Relaxed structures: Ag2InBS4

In Ag2InBS4, every Ag atom was replaced by Li, Na or Au. Each began in the structure of Ag2InBS4, and the atoms and the lattice relaxed within its symmetry.

Ag2InBS4 (I-4), relaxed in PBEsol (GPAW):
{"group": "I-4", "cell": {"a": 5.548, "c": 10.18}, "sites": [["Ag", "2a", 0, 0, 0], ["Ag", "2d", 0, 0.5, 0.75], ["B", "2c", 0, 0.5, 0.25], ["In", "2b", 0, 0, 0.5], ["S", "8g", 0.2044, 0.7047, 0.1443]]}

Ag2InBS4 (I-4), relaxed in optPBE-vdW (VASP):
{"group": "I-4", "cell": {"a": 5.722, "c": 10.217}, "sites": [["Ag", "2a", 0, 0, 0], ["Ag", "2d", 0, 0.5, 0.75], ["B", "2c", 0, 0.5, 0.25], ["In", "2b", 0, 0, 0.5], ["S", "8g", 0.1989, 0.297, 0.3557]]}

Li2InBS4 (I-4), relaxed in optPBE-vdW (VASP):
{"group": "I-4", "cell": {"a": 5.539, "c": 9.989}, "sites": [["B", "2c", 0, 0.5, 0.25], ["In", "2b", 0, 0, 0.5], ["Li", "2a", 0, 0, 0], ["Li", "2d", 0, 0.5, 0.75], ["S", "8g", 0.199, 0.7186, 0.1428]]}

Na2InBS4 (I-4), relaxed in PBEsol (GPAW):
{"group": "I-4", "cell": {"a": 6.232, "c": 8.708}, "sites": [["B", "2c", 0, 0.5, 0.25], ["In", "2b", 0, 0, 0.5], ["Na", "2a", 0, 0, 0], ["Na", "2d", 0, 0.5, 0.75], ["S", "8g", 0.1755, 0.2976, 0.3619]]}

Na2InBS4 (I-4), relaxed in r2SCAN (VASP):
{"group": "I-4", "cell": {"a": 6.228, "c": 8.844}, "sites": [["B", "2c", 0, 0.5, 0.25], ["In", "2b", 0, 0, 0.5], ["Na", "2a", 0, 0, 0], ["Na", "2d", 0, 0.5, 0.75], ["S", "8g", 0.1759, 0.2977, 0.3623]]}

Na2InBS4 (I-4), relaxed in optPBE-vdW (VASP):
{"group": "I-4", "cell": {"a": 6.256, "c": 8.987}, "sites": [["B", "2c", 0, 0.5, 0.25], ["In", "2b", 0, 0, 0.5], ["Na", "2a", 0, 0, 0], ["Na", "2d", 0, 0.5, 0.75], ["S", "8g", 0.1782, 0.2987, 0.3609]]}

Au2InBS4 (I-4), unstable to distortion according to a learned potential, relaxed in PBEsol (GPAW) (doubtful: two programs disagree under PBEsol):
{"group": "I-4", "cell": {"a": 5.471, "c": 10.401}, "sites": [["Au", "2a", 0, 0, 0], ["Au", "2d", 0, 0.5, 0.75], ["B", "2c", 0, 0.5, 0.25], ["In", "2b", 0, 0, 0.5], ["S", "8g", 0.2044, 0.708, 0.1452]]}

Au2InBS4 (I-4), unstable to distortion according to a learned potential, relaxed in optPBE-vdW (VASP):
{"group": "I-4", "cell": {"a": 5.617, "c": 10.467}, "sites": [["Au", "2a", 0, 0, 0], ["Au", "2d", 0, 0.5, 0.75], ["B", "2c", 0, 0.5, 0.25], ["In", "2b", 0, 0, 0.5], ["S", "8g", 0.2026, 0.7041, 0.1454]]}

Au2InBS4 (I-4), held on the lattice of Ag2InBS4, relaxed in HSE06 (VASP):
{"group": "I-4", "cell": {"a": 5.665, "c": 10.094}, "sites": [["Au", "2a", 0, 0, 0], ["Au", "2d", 0, 0.5, 0.75], ["B", "2c", 0, 0.5, 0.25], ["In", "2b", 0, 0, 0.5], ["S", "8g", 0.2013, 0.2966, 0.3562]]}

Au2InBS4 (I-4), held on the lattice of Ag2InBS4, relaxed in PBEsol (GPAW):
{"group": "I-4", "cell": {"a": 5.548, "c": 10.179}, "sites": [["Au", "2a", 0, 0, 0], ["Au", "2d", 0, 0.5, 0.75], ["B", "2c", 0, 0.5, 0.25], ["In", "2b", 0, 0, 0.5], ["S", "8g", 0.2039, 0.7072, 0.1449]]}

Au2InBS4 (I-4), held on the lattice of Ag2InBS4, relaxed in r2SCAN (VASP):
{"group": "I-4", "cell": {"a": 5.653, "c": 10.105}, "sites": [["Au", "2a", 0, 0, 0], ["Au", "2d", 0, 0.5, 0.75], ["B", "2c", 0, 0.5, 0.25], ["In", "2b", 0, 0, 0.5], ["S", "8g", 0.2032, 0.7037, 0.144]]}

Au2InBS4 (I-4), held on the lattice of Ag2InBS4, relaxed in optPBE-vdW (VASP):
{"group": "I-4", "cell": {"a": 5.721, "c": 10.218}, "sites": [["Au", "2a", 0, 0, 0], ["Au", "2d", 0, 0.5, 0.75], ["B", "2c", 0, 0.5, 0.25], ["In", "2b", 0, 0, 0.5], ["S", "8g", 0.2017, 0.7026, 0.1448]]}
